Relaxed point defects in NiPdSi2 (Pmn21)

Each is one defect in a periodic cell, named by the atoms that it adds and removes. Nearby atoms may have rearranged, and its site needn't be the most stable one. Unless it was free, the lattice is the bulk crystal's, which may come from another functional.

One Ni vacancy (Ni15Pd16Si32), relaxed in r2SCAN:
63
Lattice="6.7832 -5.387 -5.8717 6.7832 5.387 -5.8717 6.7832 5.387 5.8717" pbc="T T T"
Pd 13.566 1.384 -9.962
Si 10.174 -0.374 -8.419
Ni 11.89 1.329 -7.698
Pd 8.439 -1.388 -7.016
Pd 8.46 3.977 -7.004
Pd 11.862 3.999 -6.98
Pd 15.27 3.999 -6.98
Si 10.183 2.254 -6.396
Si 13.566 2.27 -6.375
Si 8.501 0.385 -5.474
Si 11.873 0.364 -5.474
Ni 10.079 -1.324 -4.757
Ni 10.157 4.066 -4.771
Ni 13.566 4.076 -4.765
Ni 16.975 4.066 -4.771
Ni 6.783 4.057 -4.746
Pd 6.783 1.398 -4.08
Pd 10.2 1.4 -4.062
Pd 13.566 1.398 -4.065
Pd 10.151 6.792 -4.064
Pd 13.566 6.807 -4.07
Pd 16.982 6.792 -4.064
Si 5.196 -2.232 -3.462
Si 8.371 -2.232 -3.462
Si 11.871 3.15 -3.465
Si 15.262 3.15 -3.465
Si 5.079 3.129 -3.443
Si 8.487 3.129 -3.443
Si 6.783 -0.422 -2.627
Si 13.566 5.036 -2.553
Si 3.39 -0.374 -2.532
Si 10.177 -0.374 -2.532
Si 6.783 5.007 -2.526
Si 10.176 5.013 -2.547
Ni 5.073 1.328 -1.825
Ni 8.493 1.328 -1.825
Ni 11.869 1.323 -1.846
Ni 8.46 6.716 -1.826
Ni 11.858 6.712 -1.842
Ni 15.275 6.712 -1.842
Pd 5.074 3.987 -1.12
Pd 8.493 3.987 -1.12
Pd 11.91 3.999 -1.144
Pd 11.89 9.364 -1.132
Si 13.566 2.241 -0.533
Si 3.36 2.266 -0.514
Si 6.783 2.255 -0.523
Si 10.206 2.266 -0.514
Si 10.167 7.641 -0.524
Si 13.566 7.611 -0.517
Si 1.693 0.374 0.375
Si 5.081 0.391 0.398
Si 8.485 0.391 0.398
Si 11.873 0.374 0.375
Si 8.477 5.751 0.398
Si 11.849 5.772 0.397
Ni 6.783 4.066 1.101
Ni 10.271 4.063 1.114
Pd 10.15 6.787 1.81
Si 5.054 3.145 2.399
Si 8.512 3.145 2.399
Si 6.783 5 3.312
Ni 8.48 6.71 4.026

One Pd vacancy (Ni16Pd15Si32), relaxed in r2SCAN:
63
Lattice="6.7832 -5.387 -5.8717 6.7832 5.387 -5.8717 6.7832 5.387 5.8717" pbc="T T T"
Si 10.196 -0.39 -8.398
Ni 11.833 1.324 -7.717
Pd 8.467 -1.42 -6.99
Pd 8.462 4.038 -6.976
Pd 11.882 3.975 -7.023
Pd 15.251 3.975 -7.023
Si 13.566 2.23 -6.431
Si 10.15 2.269 -6.371
Si 8.49 0.371 -5.489
Si 11.854 0.376 -5.491
Si 8.279 5.804 -5.385
Si 18.853 5.804 -5.385
Ni 10.198 -1.342 -4.765
Ni 10.205 4.048 -4.752
Ni 16.928 4.048 -4.752
Ni 13.566 4.059 -4.768
Ni 6.783 -1.334 -4.731
Ni 6.783 4.079 -4.742
Pd 6.783 1.394 -4.087
Pd 10.165 1.39 -4.058
Pd 13.566 1.393 -4.094
Pd 10.111 6.753 -4.094
Pd 13.566 6.772 -4.072
Pd 17.021 6.753 -4.094
Si 5.129 -2.327 -3.495
Si 8.437 -2.327 -3.495
Si 5.088 3.136 -3.453
Si 8.478 3.136 -3.453
Si 11.883 3.118 -3.435
Si 15.25 3.118 -3.435
Si 6.783 5.317 -2.722
Si 6.783 -0.383 -2.556
Si 3.383 -0.379 -2.529
Si 10.183 -0.379 -2.529
Si 10.154 4.997 -2.526
Si 13.566 5.005 -2.54
Ni 5.104 1.318 -1.844
Ni 8.463 1.318 -1.844
Ni 11.879 1.333 -1.831
Ni 8.517 6.711 -1.845
Ni 11.86 6.711 -1.839
Ni 15.273 6.711 -1.839
Pd 5.192 4.015 -1.167
Pd 8.374 4.015 -1.167
Pd 11.882 3.967 -1.119
Pd 11.888 9.425 -1.104
Si 6.783 2.234 -0.511
Si 3.428 2.272 -0.54
Si 10.138 2.272 -0.54
Si 13.566 7.639 -0.533
Si 10.2 7.656 -0.5
Si 13.566 2.214 -0.295
Si 5.066 0.362 0.385
Si 8.5 0.362 0.385
Si 8.496 5.763 0.381
Si 11.859 5.758 0.383
Ni 10.152 4.045 1.106
Ni 6.783 4.055 1.126
Pd 10.185 6.777 1.814
Si 5.077 3.113 2.433
Si 8.49 3.113 2.433
Si 6.783 5.03 3.322
Ni 8.471 6.72 4.041

One Si vacancy (Ni16Pd16Si31), relaxed in r2SCAN:
63
Lattice="6.7832 -5.387 -5.8717 6.7832 5.387 -5.8717 6.7832 5.387 5.8717" pbc="T T T"
Pd 13.566 1.398 -9.96
Si 10.214 -0.381 -8.417
Ni 11.876 1.328 -7.697
Pd 8.498 -1.386 -7.038
Pd 8.48 3.976 -6.998
Pd 11.932 3.961 -7.016
Pd 15.201 3.961 -7.016
Si 10.194 2.281 -6.388
Si 13.566 2.26 -6.383
Si 11.876 0.373 -5.471
Si 8.429 0.302 -5.417
Ni 6.783 -1.41 -4.876
Ni 10.195 -1.333 -4.765
Ni 6.783 4.061 -4.763
Ni 10.137 4.055 -4.751
Ni 13.566 4.068 -4.766
Ni 16.996 4.055 -4.751
Pd 10.156 1.373 -4.081
Pd 13.566 1.4 -4.054
Pd 10.16 6.792 -4.056
Pd 13.566 6.779 -4.088
Pd 16.973 6.792 -4.056
Pd 6.783 1.262 -3.976
Si 11.85 3.132 -3.471
Si 15.283 3.132 -3.471
Si 5.145 -2.183 -3.449
Si 8.421 -2.183 -3.449
Si 5.129 3.082 -3.433
Si 8.437 3.082 -3.433
Si 6.783 5.021 -2.559
Si 13.566 5.025 -2.55
Si 3.462 -0.395 -2.523
Si 10.104 -0.395 -2.523
Si 10.135 5.006 -2.545
Ni 4.971 1.349 -1.795
Ni 8.595 1.349 -1.795
Ni 11.839 1.321 -1.832
Ni 8.473 6.715 -1.825
Ni 11.873 6.71 -1.798
Ni 15.26 6.71 -1.798
Pd 11.852 4.001 -1.166
Pd 5.123 3.992 -1.121
Pd 8.443 3.992 -1.121
Pd 11.87 9.363 -1.126
Si 6.783 2.167 -0.612
Si 13.566 2.24 -0.564
Si 3.376 2.279 -0.485
Si 10.19 2.279 -0.485
Si 10.156 7.668 -0.517
Si 13.566 7.611 -0.431
Si 1.702 0.375 0.383
Si 5.08 0.361 0.359
Si 8.486 0.361 0.359
Si 11.864 0.375 0.383
Si 8.473 5.76 0.401
Si 11.921 5.689 0.455
Ni 6.783 4.046 1.118
Ni 10.155 4.054 1.107
Pd 10.193 6.76 1.791
Si 5.093 3.122 2.436
Si 8.474 3.122 2.436
Si 6.783 5.002 3.328
Ni 8.511 6.708 4.039
